Relaxed structures: Fm-3m CeO2(111) on R3m InSe(0001)

1 cell of CeO2(111) on 1 of InSe(0001), with [1-10] along [1-210]; the film is strained by +4.9% and +4.9% in the plane and −5.0% along its normal. The learned potential PET-MAD placed the film on the substrate, for up to three pairs of terminations. DFT then relaxed up to 6 Å on each side of the interface, with the rest of the substrate held and the rest of the film rigid, and the same atoms of each slab alone.

The interface (6 Ce, 6 In, 12 O and 6 Se atoms), relaxed in r2SCAN+rVV10:
30
Lattice="4.022 0 0 -2.011 3.4832 0 0 0 56" pbc="T T F"
Se 0.005 0.006 7.573
In 0.005 2.328 8.846
In 0 2.322 11.642
Se 0 0 12.912
Se 0 2.322 16.016
In 2.011 1.161 17.286
In 2.011 1.161 20.074
Se 0 2.322 21.345
Se 2.011 1.161 24.449
In 0 0 25.713
In -2.008 3.48 28.497
Se 2.014 1.158 29.739
O 0.01 2.318 32.368
Ce 2.02 1.165 33.037
O -2.001 3.482 33.773
O 2.021 1.162 35.233
Ce 0.009 0.001 35.983
O 0.01 2.323 36.71
O 0.01 0.001 38.228
Ce 0.01 2.323 38.954
O 2.021 1.162 39.682
O 0.01 2.323 41.202
Ce 2.021 1.162 41.929
O 0.01 0.001 42.656
O 2.022 1.161 44.172
Ce 0.006 0.003 44.895
O 0.013 2.322 45.634
O 0.012 0.001 47.075
Ce 0.012 2.32 47.831
O 2.025 1.163 48.454

The strained slab of Fm-3m CeO2(111) alone (6 Ce and 12 O atoms), relaxed in r2SCAN+rVV10:
18
Lattice="4.022 0 0 -2.011 3.4832 0 0 0 30.24" pbc="T T F"
O 0.011 2.322 7.066
Ce 2.022 1.163 7.715
O 0.01 0.001 8.455
O 2.022 1.162 9.906
Ce 0.01 0.002 10.661
O 0.011 2.323 11.39
O 0.011 0.001 12.906
Ce 0.01 2.324 13.633
O 2.022 1.162 14.36
O 0.011 2.324 15.881
Ce 2.021 1.163 16.607
O 0.011 0.001 17.335
O 2.022 1.162 18.85
Ce 0.007 0.003 19.573
O 0.014 2.323 20.312
O 0.013 0.002 21.753
Ce 0.012 2.32 22.51
O 2.025 1.163 23.133
